Relaxed structures: LaAgCdP2

Superlattices of LaAgCdP2 and ScAgCdP2 were built with (0001) interfaces. Each has n planes of La and then n of Sc, and n was varied. Each stands free: its atoms and lattice relaxed, so the two kinds of layer share one in-plane lattice. The two pure crystals are given unstrained, in the same structure.

LaAgCdP2 (P3m1), relaxed in PBEsol (VASP):
{"group": "P3m1", "cell": {"a": 4.254, "c": 6.886}, "sites": [["Ag", "1b", "1/3", "2/3", 0.3411], ["Cd", "1c", "2/3", "1/3", 0.6096], ["La", "1a", 0, 0, 0.9989], ["P", "1b", "1/3", "2/3", 0.7456], ["P", "1c", "2/3", "1/3", 0.228]]}

LaAgCdP2 (P3m1), relaxed in BEEF-vdW (VASP):
{"group": "P3m1", "cell": {"a": 4.349, "c": 7.044}, "sites": [["Ag", "1b", "1/3", "2/3", 0.3416], ["Cd", "1c", "2/3", "1/3", 0.6072], ["La", "1a", 0, 0, 0.9997], ["P", "1b", "1/3", "2/3", 0.7508], ["P", "1c", "2/3", "1/3", 0.2241]]}

LaScAg2Cd2P4 (P3m1), 1 + 1 superlattice, relaxed in PBEsol (VASP):
{"group": "P3m1", "cell": {"a": 4.155, "c": 13.471}, "sites": [["Ag", "1b", "1/3", "2/3", 0.1813], ["Ag", "1b", "1/3", "2/3", 0.6596], ["Cd", "1c", "2/3", "1/3", 0.3144], ["Cd", "1c", "2/3", "1/3", 0.7941], ["La", "1a", 0, 0, 0.9993], ["P", "1b", "1/3", "2/3", 0.3915], ["P", "1b", "1/3", "2/3", 0.867], ["P", "1c", "2/3", "1/3", 0.1189], ["P", "1c", "2/3", "1/3", 0.5956], ["Sc", "1a", 0, 0, 0.5016]]}

LaScAg2Cd2P4 (P3m1), 1 + 1 superlattice, relaxed in r2SCAN (VASP):
{"group": "P3m1", "cell": {"a": 4.197, "c": 13.73}, "sites": [["Ag", "1b", "1/3", "2/3", 0.1819], ["Ag", "1b", "1/3", "2/3", 0.661], ["Cd", "1c", "2/3", "1/3", 0.3133], ["Cd", "1c", "2/3", "1/3", 0.7931], ["La", "1a", 0, 0, 0.9999], ["P", "1b", "1/3", "2/3", 0.3908], ["P", "1b", "1/3", "2/3", 0.867], ["P", "1c", "2/3", "1/3", 0.1189], ["P", "1c", "2/3", "1/3", 0.5957], ["Sc", "1a", 0, 0, 0.5017]]}

LaScAg2Cd2P4 (P3m1), 1 + 1 superlattice, relaxed in BEEF-vdW (VASP):
{"group": "P3m1", "cell": {"a": 4.238, "c": 13.811}, "sites": [["Ag", "1b", "1/3", "2/3", 0.1813], ["Ag", "1b", "1/3", "2/3", 0.6612], ["Cd", "1c", "2/3", "1/3", 0.3132], ["Cd", "1c", "2/3", "1/3", 0.7934], ["La", "1a", 0, 0, 0.9997], ["P", "1b", "1/3", "2/3", 0.3932], ["P", "1b", "1/3", "2/3", 0.8694], ["P", "1c", "2/3", "1/3", 0.1165], ["P", "1c", "2/3", "1/3", 0.5934], ["Sc", "1a", 0, 0, 0.502]]}

LaScAg2Cd2P4 (P3m1), 2 + 2 superlattice, relaxed in HSE06 (VASP):
{"group": "P3m1", "cell": {"a": 4.201, "c": 27.365}, "sites": [["Ag", "1b", "1/3", "2/3", 0.0958], ["Ag", "1b", "1/3", "2/3", 0.3371], ["Ag", "1b", "1/3", "2/3", 0.5757], ["Ag", "1b", "1/3", "2/3", 0.8344], ["Cd", "1c", "2/3", "1/3", 0.1618], ["Cd", "1c", "2/3", "1/3", 0.4011], ["Cd", "1c", "2/3", "1/3", 0.6417], ["Cd", "1c", "2/3", "1/3", 0.9024], ["La", "1a", 0, 0, 0.0051], ["La", "1a", 0, 0, 0.7448], ["P", "1b", "1/3", "2/3", 0.2008], ["P", "1b", "1/3", "2/3", 0.4407], ["P", "1b", "1/3", "2/3", 0.6788], ["P", "1b", "1/3", "2/3", 0.9389], ["P", "1c", "2/3", "1/3", 0.0641], ["P", "1c", "2/3", "1/3", 0.3021], ["P", "1c", "2/3", "1/3", 0.5422], ["P", "1c", "2/3", "1/3", 0.8041], ["Sc", "1a", 0, 0, 0.2559], ["Sc", "1a", 0, 0, 0.4957]]}

LaScAg2Cd2P4 (P3m1), 2 + 2 superlattice, relaxed in PBEsol (VASP):
{"group": "P3m1", "cell": {"a": 4.157, "c": 26.935}, "sites": [["Ag", "1b", "1/3", "2/3", 0.0958], ["Ag", "1b", "1/3", "2/3", 0.3363], ["Ag", "1b", "1/3", "2/3", 0.5746], ["Ag", "1b", "1/3", "2/3", 0.8342], ["Cd", "1c", "2/3", "1/3", 0.1624], ["Cd", "1c", "2/3", "1/3", 0.4015], ["Cd", "1c", "2/3", "1/3", 0.6418], ["Cd", "1c", "2/3", "1/3", 0.9027], ["La", "1a", 0, 0, 0.0049], ["La", "1a", 0, 0, 0.7444], ["P", "1b", "1/3", "2/3", 0.201], ["P", "1b", "1/3", "2/3", 0.4405], ["P", "1b", "1/3", "2/3", 0.6782], ["P", "1b", "1/3", "2/3", 0.9387], ["P", "1c", "2/3", "1/3", 0.0647], ["P", "1c", "2/3", "1/3", 0.3027], ["P", "1c", "2/3", "1/3", 0.5425], ["P", "1c", "2/3", "1/3", 0.8045], ["Sc", "1a", 0, 0, 0.2561], ["Sc", "1a", 0, 0, 0.4956]]}

LaScAg2Cd2P4 (P3m1), 2 + 2 superlattice, relaxed in r2SCAN (VASP):
{"group": "P3m1", "cell": {"a": 4.198, "c": 27.451}, "sites": [["Ag", "1b", "1/3", "2/3", 0.0961], ["Ag", "1b", "1/3", "2/3", 0.3372], ["Ag", "1b", "1/3", "2/3", 0.5754], ["Ag", "1b", "1/3", "2/3", 0.8345], ["Cd", "1c", "2/3", "1/3", 0.1618], ["Cd", "1c", "2/3", "1/3", 0.401], ["Cd", "1c", "2/3", "1/3", 0.6414], ["Cd", "1c", "2/3", "1/3", 0.9022], ["La", "1a", 0, 0, 0.0051], ["La", "1a", 0, 0, 0.7447], ["P", "1b", "1/3", "2/3", 0.2006], ["P", "1b", "1/3", "2/3", 0.4403], ["P", "1b", "1/3", "2/3", 0.6783], ["P", "1b", "1/3", "2/3", 0.9386], ["P", "1c", "2/3", "1/3", 0.0646], ["P", "1c", "2/3", "1/3", 0.3027], ["P", "1c", "2/3", "1/3", 0.5426], ["P", "1c", "2/3", "1/3", 0.8045], ["Sc", "1a", 0, 0, 0.2561], ["Sc", "1a", 0, 0, 0.4957]]}

LaScAg2Cd2P4 (P3m1), 2 + 2 superlattice, relaxed in BEEF-vdW (VASP):
{"group": "P3m1", "cell": {"a": 4.239, "c": 27.617}, "sites": [["Ag", "1b", "1/3", "2/3", 0.0956], ["Ag", "1b", "1/3", "2/3", 0.337], ["Ag", "1b", "1/3", "2/3", 0.5755], ["Ag", "1b", "1/3", "2/3", 0.8343], ["Cd", "1c", "2/3", "1/3", 0.1617], ["Cd", "1c", "2/3", "1/3", 0.4012], ["Cd", "1c", "2/3", "1/3", 0.6416], ["Cd", "1c", "2/3", "1/3", 0.9022], ["La", "1a", 0, 0, 0.0048], ["La", "1a", 0, 0, 0.7448], ["P", "1b", "1/3", "2/3", 0.2017], ["P", "1b", "1/3", "2/3", 0.4416], ["P", "1b", "1/3", "2/3", 0.6796], ["P", "1b", "1/3", "2/3", 0.9396], ["P", "1c", "2/3", "1/3", 0.0633], ["P", "1c", "2/3", "1/3", 0.3015], ["P", "1c", "2/3", "1/3", 0.5416], ["P", "1c", "2/3", "1/3", 0.8034], ["Sc", "1a", 0, 0, 0.2562], ["Sc", "1a", 0, 0, 0.496]]}

ScAgCdP2 (P3m1), relaxed in PBEsol (VASP):
{"group": "P3m1", "cell": {"a": 4.048, "c": 6.599}, "sites": [["Ag", "1b", "1/3", "2/3", 0.3412], ["Cd", "1c", "2/3", "1/3", 0.607], ["P", "1b", "1/3", "2/3", 0.7749], ["P", "1c", "2/3", "1/3", 0.198], ["Sc", "1a", 0, 0, 0.0022]]}

ScAgCdP2 (P3m1), relaxed in r2SCAN (VASP):
{"group": "P3m1", "cell": {"a": 4.081, "c": 6.728}, "sites": [["Ag", "1b", "1/3", "2/3", 0.3443], ["Cd", "1c", "2/3", "1/3", 0.6054], ["P", "1b", "1/3", "2/3", 0.7736], ["P", "1c", "2/3", "1/3", 0.1979], ["Sc", "1a", 0, 0, 0.0021]]}

ScAgCdP2 (P3m1), relaxed in BEEF-vdW (VASP):
{"group": "P3m1", "cell": {"a": 4.117, "c": 6.786}, "sites": [["Ag", "1b", "1/3", "2/3", 0.3434], ["Cd", "1c", "2/3", "1/3", 0.6066], ["P", "1b", "1/3", "2/3", 0.7781], ["P", "1c", "2/3", "1/3", 0.1922], ["Sc", "1a", 0, 0, 0.003]]}
